Relaxed surfaces of Sn3ZnO7 (P-1)

Miller indices refer to the conventional cell with roughly a = 5.8 Å, b = 7.4 Å, c = 7.2 Å, alpha = 64.1°, beta = 102.8°, gamma = 108.0°. A slab's termination, or an adsorbate's site, needn't be the most stable one. Unless it was free, the lattice is the bulk crystal's, which may come from another functional.

A (011) slab (28 O, 12 Sn and 4 Zn atoms), relaxed in r2SCAN:
44
Lattice="5.8332 0 0 0.5618 7.6596 0 0 0 25.1907" pbc="T T F"
O 2.416 6.629 7.172
O 5.236 7.515 7.325
O 5.549 2.281 7.721
Sn 0.716 0.442 7.814
O 2.226 1.875 7.78
Sn 4.063 6.11 8.163
Sn 1.151 3.503 8.394
Zn 3.917 1.494 8.587
O 5.828 5.126 8.67
O 2.99 4.444 8.807
O 0.44 0.209 9.827
O 3.99 7.324 9.756
O 4.343 2.393 10.351
O 1.359 3.02 10.35
Zn 0.472 6.024 10.418
Sn 3.151 3.91 10.869
Sn 0.136 1.618 11.271
O 2.132 5.62 11.298
O 4.784 5.173 11.472
Sn 3.553 6.998 11.692
O 1.86 0.92 12.242
O 4.754 0.294 12.302
O 0.284 2.86 12.948
O 3.224 3.487 12.889
Sn 4.986 4.442 13.498
O 3.755 6.267 13.719
Sn 2.008 2.163 13.92
O 0.574 5.82 13.893
Sn 5.388 7.531 14.322
O 0.785 0.761 14.84
O 3.634 1.388 14.84
Zn 2.234 5.417 14.772
O 1.704 3.571 15.364
O 4.549 4.116 15.435
O 5.549 6.996 16.384
O 2.711 6.315 16.521
Zn 4.06 2.287 16.603
Sn 0.993 0.278 16.797
Sn 4.476 5.331 17.027
O 5.752 1.906 17.411
Sn 1.428 3.339 17.377
O 2.428 1.5 17.47
O 3.303 3.926 17.865
O 6.123 4.811 18.019

A (-143) slab (84 O, 36 Sn and 12 Zn atoms), relaxed in r2SCAN:
132
Lattice="9.2982 0 0 3.4695 16.3951 0 0 0 25.413" pbc="T T F"
O 6.257 3.98 6.975
O 8.362 5.992 7.107
O 10.676 8.035 7.247
O 3.325 6.104 7.423
O 0.912 4.159 7.5
Sn 10.437 6.108 7.529
Sn 8.12 4.016 7.744
Zn 7.084 7.315 7.762
O 5.42 8.669 7.776
Sn 4.846 4.932 7.934
Zn 3.606 8.034 7.949
O 8.727 2.095 7.973
O 7.914 8.792 8.661
O 2.478 1.281 8.788
O 3.759 15.769 8.857
Zn 1.207 2.709 9.025
O 4.082 3.51 9.032
O 5.959 6.19 8.958
O 9.9 10.763 9.049
O 11.853 12.972 8.989
Sn 9.9 8.741 9.11
O 2.681 9.092 9.269
Sn 6.203 9.707 9.32
Sn 8.222 0.697 9.379
Sn 4.416 1.454 9.399
O 6.405 1.712 9.444
O 10.022 6.684 9.43
Sn 2.67 11.076 9.388
O 7.694 15.891 9.426
Sn 5.599 15.746 9.558
O 8.106 4.344 9.724
O 4.719 11.093 9.655
O 6.195 13.837 9.76
O 1.712 4.119 10.362
O 7.135 11.129 10.481
O 9.301 13.247 10.526
O 9.187 1.87 10.678
O 10.9 15.683 10.655
Zn 6.976 3.099 10.846
O 3.756 6.204 10.821
O 5.789 8.463 10.832
Sn 11.284 13.65 10.798
Sn 9.466 5.336 10.886
Zn 7.904 14.5 10.936
Sn 5.881 6.399 11.013
Sn 9.103 11.3 10.987
Sn 3.609 4.138 11.052
O 9.442 9.205 11.127
Sn 5.544 12.473 11.102
O 3.941 2.127 11.239
O 5.642 4.413 11.254
O 11.246 11.453 11.262
O 7.88 6.615 11.405
O 3.907 13.654 11.392
O 5.568 16.226 11.536
O 10.385 6.628 12.229
O 8.441 16.004 12.215
O 7.021 1.861 12.448
O 9.018 4.075 12.441
O 3.374 8.763 12.36
O 6.717 13.588 12.405
O 5.018 11.097 12.58
Zn 4.362 15.062 12.641
Sn 10.393 16.11 12.65
Sn 3.431 0.803 12.744
Sn 9.239 1.98 12.7
Sn 3.038 6.819 12.713
Sn 8.846 7.996 12.669
Sn 5.353 9.084 12.763
Zn 11.384 10.132 12.772
O 10.729 14.097 12.833
O 3.259 4.724 12.972
O 5.256 6.937 12.965
O 9.029 11.606 13.008
O 8.903 0.035 13.053
O 1.892 2.171 13.184
O 7.306 9.19 13.198
O 10.178 8.968 13.877
O 4.397 2.184 14.008
O 2.541 11.54 14.021
O 6.634 4.385 14.159
O 8.336 6.671 14.174
O 4.5 13.741 14.151
Sn 10.202 12.721 14.311
O 6.304 15.989 14.286
Sn 6.396 2.399 14.4
Sn 8.668 4.661 14.361
Sn 6.643 13.893 14.426
Sn 2.811 3.463 14.527
Zn 7.843 10.694 14.477
O 6.487 0.336 14.581
O 8.521 2.594 14.592
Zn 5.3 5.7 14.567
Sn 4.462 11.544 14.615
O 3.09 6.929 14.735
O 4.846 9.511 14.758
O 6.445 11.947 14.887
O 8.611 14.065 14.932
O 1.266 4.68 15.051
O 4.171 4.455 15.689
O 9.551 11.357 15.653
O 11.027 14.101 15.758
Sn 10.147 9.448 15.855
O 2.255 2.115 15.983
O 5.871 7.086 15.969
Sn 7.86 7.345 16.014
Sn 4.055 8.102 16.034
O 8.052 9.303 15.987
Sn 3.778 14.118 16.025
Sn 9.543 15.486 16.092
O 3.767 16.102 16.144
Sn 2.376 0.058 16.303
O 8.195 5.289 16.381
Zn 1.771 6.09 16.388
O 3.893 12.222 16.424
O 5.846 14.43 16.364
O 6.318 2.609 16.455
O 9.799 7.518 16.625
O 2.689 9.425 16.556
O 4.363 0.007 16.752
O 3.55 6.703 17.44
Zn 8.671 0.764 17.464
Sn 7.431 3.867 17.479
O 6.857 0.13 17.637
Zn 5.193 1.483 17.651
Sn 4.156 4.782 17.669
Sn 1.84 2.691 17.884
O 2.066 4.64 17.913
O 8.952 2.695 17.99
O 1.601 0.763 18.166
O 3.914 2.807 18.306
O 6.019 4.818 18.438

A (010) slab (28 O, 12 Sn and 4 Zn atoms), relaxed in r2SCAN:
44
Lattice="5.8332 0 0 -1.5823 7.0299 0 0 0 26.4709" pbc="T T F"
O 0.662 4.934 7.198
O 2.236 1.744 7.279
Sn 0.727 6.832 7.684
O 3.419 4.126 8.108
O 4.164 0.082 8.27
Sn 1.524 3.485 8.347
Zn 4.075 2.167 8.603
O 0.054 2.407 9.146
O -0.575 6.717 9.165
Sn 3.48 5.711 9.427
O 2.616 2.23 10.028
O 1.703 4.767 10.135
Sn 0.916 1.199 10.621
O 4.374 4.492 10.78
O 5.008 0.186 10.949
Sn 2.809 3.574 11.644
Zn 0.175 5.067 11.598
O 0.495 7.001 11.743
O 0.899 2.729 12.015
Sn 3.867 0.147 12.649
O 3.917 2.254 12.723
O 2.404 5.131 12.902
O -0.297 4.703 13.569
O 5.605 0.55 13.748
Sn -0.178 2.657 13.822
O 2.79 0.074 14.456
O 1.612 2.833 14.728
Sn -0.702 6.26 14.827
Zn 1.932 4.767 14.873
O 4.515 2.617 15.522
O 3.566 5.341 15.691
Sn 2.773 1.604 15.85
O 0.404 5.066 16.336
O 1.073 0.573 16.443
Sn 4.459 4.123 17.044
O 3.635 0.397 17.325
O 2.681 3.117 17.306
Zn 5.447 0.637 17.867
Sn 0.583 6.349 18.123
O -0.475 2.721 18.201
O 4.52 5.707 18.363
Sn 1.38 3.002 18.787
O 1.453 1.06 19.192
O 1.445 4.9 19.273

A (-241) slab (98 O, 42 Sn and 14 Zn atoms), relaxed in r2SCAN:
154
Lattice="11.8043 0 0 -5.492 13.2149 0 0 0 27.0614" pbc="T T F"
O 7.056 6.011 7.139
O 4.268 7.849 7.079
O 1.434 11.684 7.784
O 0.405 5.221 8.011
O 4.108 10.644 8.133
Sn 5.665 7.012 8.182
O 6.892 8.727 8.203
O -2.258 6.907 8.283
O 1.777 7.47 8.253
Sn 3.248 8.898 8.434
O -0.808 9.05 8.363
Sn 8.172 5.236 8.532
Sn -0.185 7.051 8.493
Zn 2.507 5.631 8.577
Zn 5.958 10.528 8.592
O -3.123 10.824 8.636
O 4.428 5.33 8.662
Sn -2.977 8.867 8.656
Zn 3.014 12.308 8.726
O 9.267 1.085 8.786
O 6.926 3.55 8.84
O 6.475 12.568 8.849
Sn 0.322 10.649 8.932
Zn -0.427 3.933 9.149
O 9.474 3.974 9.316
O 0.338 2.235 9.662
O 4.537 7.978 9.738
O 1.887 9.729 9.822
O 2.825 0.573 9.901
O 6.777 0.834 9.888
O 6.864 6.028 9.9
Sn 10.805 0.609 10.024
Sn 8.134 2.332 10.015
O -0.765 11.852 10.022
O 4.267 2.671 10.104
Sn 5.492 4.358 10.137
Sn -3.833 12.053 10.094
Sn 4.894 0.647 10.235
O 1.93 4.547 10.218
Sn 2.217 2.523 10.311
O -0.223 6.67 10.461
O 4.06 12.236 10.455
O -2.911 8.469 10.606
O 6.45 10.417 10.609
O 9.606 1.747 11.392
O 6.977 3.496 11.465
O -0.218 9.283 11.535
O -5.279 12.952 11.536
O 4.692 5.531 11.619
O 2.369 7.46 11.639
O -2.941 11.134 11.637
Sn 1.174 5.793 11.748
Sn 4.475 7.593 11.725
Sn -1.436 7.705 11.809
Zn 7.276 6.137 11.936
Sn 1.799 9.538 11.883
Zn -1.033 11.04 11.947
Sn 5.021 11.312 11.908
O 9.202 6.031 12.016
Sn 7.675 9.497 11.998
O 3.871 9.618 12.022
O 6.454 7.904 12.073
O 1.261 11.49 12.102
O 4.822 0.371 12.218
O 2.202 2.151 12.248
O -0.247 4.223 12.177
O -0.156 6.704 13.111
O 2.168 4.807 13.17
O -2.61 8.733 13.172
O 4.886 3.044 13.349
O 6.534 10.667 13.276
O 7.457 1.258 13.365
O 4.255 12.549 13.377
Sn 9.544 1.388 13.464
Sn 3.683 1.459 13.542
Sn 0.941 3.207 13.52
Zn 4.066 4.848 13.47
Sn -1.684 5.062 13.513
Sn 0.816 12.819 13.548
Sn 6.885 3.278 13.598
Zn -4.934 13.033 13.591
O -0.262 1.622 13.712
O 8.971 3.408 13.696
O 6.681 5.331 13.684
O 4.402 7.214 13.785
O 1.742 9.148 13.889
O -3.036 13.074 13.891
O -0.711 11.177 13.95
O 2.422 2.515 14.813
O -0.198 4.295 14.844
O 4.871 0.443 14.885
O -2.129 6.391 14.959
O 7.066 8.263 15.039
O 4.483 9.977 14.988
O 1.735 11.849 15.046
Zn 0.165 6.841 15.114
Sn 3.261 8.384 15.063
Zn 3.66 11.744 15.125
Sn 5.915 6.569 15.153
Sn -2.667 8.342 15.178
Sn 0.568 10.176 15.252
Sn 6.462 10.288 15.337
Sn -2.042 12.088 15.313
O 2.073 6.747 15.424
O -3.237 10.421 15.422
O 6.244 12.35 15.442
O 4.411 4.929 15.525
O -0.65 8.598 15.526
O 9.451 1.17 15.596
O 6.822 2.919 15.67
O 4.486 7.464 16.452
O 2.043 9.412 16.456
O 6.876 5.645 16.606
O -0.645 11.21 16.601
O 2.694 0.119 16.844
Sn 2.407 2.143 16.751
Sn -0.27 4.019 16.827
Sn 10.936 0.308 16.924
O 0.357 1.995 16.958
Sn 8.295 2.334 17.047
Sn 5.624 4.057 17.037
Sn 2.965 5.828 16.967
O -0.103 6.029 17.039
O 9.651 3.832 17.173
O 1.799 4.093 17.16
O -2.755 8.151 17.239
O 4.072 11.852 17.161
O 6.4 9.903 17.323
O 4.286 2.431 17.399
O 6.954 0.692 17.746
Zn 5.051 0.733 17.912
Sn -1.19 7.232 18.129
O 9.502 1.116 18.221
O 4.461 5.313 18.212
O 7.161 3.581 18.275
Zn 7.922 5.573 18.336
O 2.255 7.057 18.426
Sn 2.109 9.014 18.405
O 6.509 12.551 18.399
Zn 4.979 7.353 18.47
Zn -3.375 12.25 18.484
Sn 2.765 12.645 18.529
Sn 7.688 8.983 18.628
Sn -0.683 10.83 18.568
O -0.06 8.831 18.698
O -2.645 10.411 18.809
O 1.39 10.974 18.778
O 6.829 7.237 18.929
O 4.045 9.154 18.858
Sn 5.272 10.869 18.879
O -1.273 12.66 19.051
O -2.302 6.197 19.278
O 3.88 11.87 19.922
O 6.668 10.032 19.983
